Relaxed surfaces of WN (P-6m2)

Miller indices refer to the conventional cell with roughly a = 2.9 Å, c = 2.9 Å. A slab's termination, or an adsorbate's site, needn't be the most stable one. Unless it was free, the lattice is the bulk crystal's, which may come from another functional.

A (10-10) slab (4 N and 4 W atoms), relaxed in r2SCAN with the first 4 atoms held:
8
Lattice="2.852 0 0 0 2.8911 0 0 0 22.973" pbc="T T F"
W 0 0 6.243
N 1.426 1.446 6.9
W 1.426 0 8.59
N 0 1.446 9.413
W 0 0 11.121
N 1.426 1.446 11.876
W 1.426 0 13.523
N 0 1.446 14.241

A (10-10) slab (4 N and 4 W atoms), relaxed in r2SCAN with the first 4 atoms held:
8
Lattice="2.852 0 0 0 2.8911 0 0 0 22.973" pbc="T T F"
N 0 1.446 6.249
W 1.426 0 6.967
N 1.426 1.446 8.59
W 0 0 9.413
N 0 1.446 11.068
W 1.426 0 11.956
N 1.426 1.446 13.621
W 0 0 14.286

A (10-10) slab with H2O added as an adsorbate (2 H, 20 N, 1 O and 20 W atoms), relaxed in r2SCAN with the first 20 atoms held:
43
Lattice="-5.704 2.8911 0 -2.852 -5.7821 0 0 0 22.973" pbc="T T F"
N -2.852 -4.337 6.249
N -5.704 -1.446 6.249
N -2.852 -1.446 6.249
N -5.704 1.446 6.249
N -2.852 1.446 6.249
W -7.13 -2.891 6.967
W -4.278 -2.891 6.967
W -1.426 -2.891 6.967
W -4.278 0 6.967
W -1.426 0 6.967
N -4.278 -4.337 8.59
N -7.13 -1.446 8.59
N -4.278 -1.446 8.59
N -1.426 -1.446 8.59
N -4.278 1.446 8.59
W -5.704 -2.891 9.413
W -2.852 -2.891 9.413
W -5.704 0 9.413
W -2.852 0 9.413
W 0 0 9.413
N -2.851 -4.328 11.071
N -5.706 -1.453 11.071
N -2.857 -1.432 11.073
N -5.705 1.447 11.068
N -2.849 1.434 11.073
W -4.279 -2.89 11.949
W -7.136 -2.907 11.957
W -1.421 -2.873 11.957
W -4.28 0.004 11.962
W -1.425 -0.002 11.963
N -7.131 -1.444 13.534
N -4.298 -4.343 13.598
N -4.259 -1.438 13.598
N -1.408 -1.437 13.66
N -4.299 1.438 13.658
W -2.851 -5.687 14.314
W -5.716 -2.884 14.278
W -2.842 -2.896 14.278
W -5.707 -0.094 14.315
W -2.853 0.001 14.311
O -5.696 1.447 16.011
H -0.808 -1.434 16.547
H -4.86 1.436 16.519

A (10-10) slab with H2O added as an adsorbate (2 H, 20 N, 1 O and 20 W atoms), relaxed in r2SCAN with the first 20 atoms held:
43
Lattice="-5.704 2.8911 0 -2.852 -5.7821 0 0 0 22.973" pbc="T T F"
N -2.852 -4.337 6.249
N -5.704 -1.446 6.249
N -2.852 -1.446 6.249
N -5.704 1.446 6.249
N -2.852 1.446 6.249
W -7.13 -2.891 6.967
W -4.278 -2.891 6.967
W -1.426 -2.891 6.967
W -4.278 0 6.967
W -1.426 0 6.967
N -4.278 -4.337 8.59
N -7.13 -1.446 8.59
N -4.278 -1.446 8.59
N -1.426 -1.446 8.59
N -4.278 1.446 8.59
W -5.704 -2.891 9.413
W -2.852 -2.891 9.413
W -5.704 0 9.413
W -2.852 0 9.413
W 0 0 9.413
N -2.854 -4.337 11.065
N -5.712 -1.453 11.074
N -2.855 -1.45 11.064
N -2.858 1.443 11.068
N -5.71 1.455 11.071
W -4.282 -2.896 11.941
W -7.133 -2.886 11.954
W -1.448 -2.892 11.966
W -4.283 -0.001 11.959
W -1.431 -0.005 11.952
N -4.255 -4.321 13.607
N -4.249 -1.482 13.601
N -1.438 -1.462 13.647
N -7.14 -1.442 13.647
N -4.268 1.474 13.614
W -5.671 -0.005 14.244
W -5.707 -2.882 14.296
W -2.857 -2.896 14.342
W -2.849 0.014 14.266
W -0.009 -0.016 14.293
O -2.318 -2.887 16.609
H -1.752 -2.11 16.75
H -7.455 -0.772 16.755

A (10-10) slab with NH3 added as an adsorbate (3 H, 21 N and 20 W atoms), relaxed in r2SCAN with the first 20 atoms held:
44
Lattice="-5.704 2.8911 0 -2.852 -5.7821 0 0 0 22.973" pbc="T T F"
N -2.852 -4.337 6.249
N -5.704 -1.446 6.249
N -2.852 -1.446 6.249
N -5.704 1.446 6.249
N -2.852 1.446 6.249
W -7.13 -2.891 6.967
W -4.278 -2.891 6.967
W -1.426 -2.891 6.967
W -4.278 0 6.967
W -1.426 0 6.967
N -4.278 -4.337 8.59
N -7.13 -1.446 8.59
N -4.278 -1.446 8.59
N -1.426 -1.446 8.59
N -4.278 1.446 8.59
W -5.704 -2.891 9.413
W -2.852 -2.891 9.413
W -5.704 0 9.413
W -2.852 0 9.413
W 0 0 9.413
N -2.851 -4.328 11.063
N -2.851 -1.45 11.064
N -5.697 -1.44 11.074
N -5.698 1.449 11.067
N -2.848 1.435 11.072
W -7.127 0.004 11.934
W -7.123 -2.893 11.959
W -4.258 -2.891 11.963
W -4.274 -0.011 11.953
W -1.422 0.006 11.953
N -4.261 -4.312 13.646
N -1.457 -1.466 13.593
N -7.166 -1.406 13.59
N -4.284 1.412 13.607
N -4.265 -1.457 13.652
W -5.741 -2.885 14.252
W -5.701 -0.011 14.293
W -2.841 0.018 14.287
W -5.708 2.87 14.262
W -2.845 -2.889 14.367
N -3.263 -2.882 16.616
H -3.815 -3.696 16.874
H -3.776 -2.044 16.879
H -2.388 -2.904 17.13

A (10-10) slab with NH3 added as an adsorbate (3 H, 21 N and 20 W atoms), relaxed in r2SCAN with the first 20 atoms held:
44
Lattice="-5.704 2.8911 0 -2.852 -5.7821 0 0 0 22.973" pbc="T T F"
W -5.704 -2.891 6.243
W -2.852 -2.891 6.243
W -5.704 0 6.243
W -2.852 0 6.243
W 0 0 6.243
N -4.278 -4.337 6.9
N -7.13 -1.446 6.9
N -4.278 -1.446 6.9
N -1.426 -1.446 6.9
N -4.278 1.446 6.9
W -7.13 -2.891 8.59
W -4.278 -2.891 8.59
W -1.426 -2.891 8.59
W -4.278 0 8.59
W -1.426 0 8.59
N -2.852 -4.337 9.413
N -5.704 -1.446 9.413
N -2.852 -1.446 9.413
N -5.704 1.446 9.413
N -2.852 1.446 9.413
W -2.849 -5.772 11.109
W -5.706 -2.901 11.111
W -2.828 -2.898 11.122
W -5.703 0.001 11.143
W -2.879 0.004 11.121
N -4.278 -4.338 11.86
N -7.12 -1.493 11.901
N -4.278 -1.499 11.856
N -1.427 -1.395 11.854
N -4.287 1.496 11.902
W -4.281 -2.886 13.51
W -1.433 -2.896 13.5
W -4.272 0.005 13.499
W -1.424 -0.006 13.507
W -7.135 -2.891 13.663
N -2.872 -4.286 14.241
N -5.684 -1.407 14.236
N -2.853 -1.447 14.236
N -5.724 1.412 14.236
N -2.83 1.39 14.243
N -7.143 -2.892 15.925
H -6.648 -3.723 16.231
H -6.654 -2.059 16.237
H -8.097 -2.897 16.263
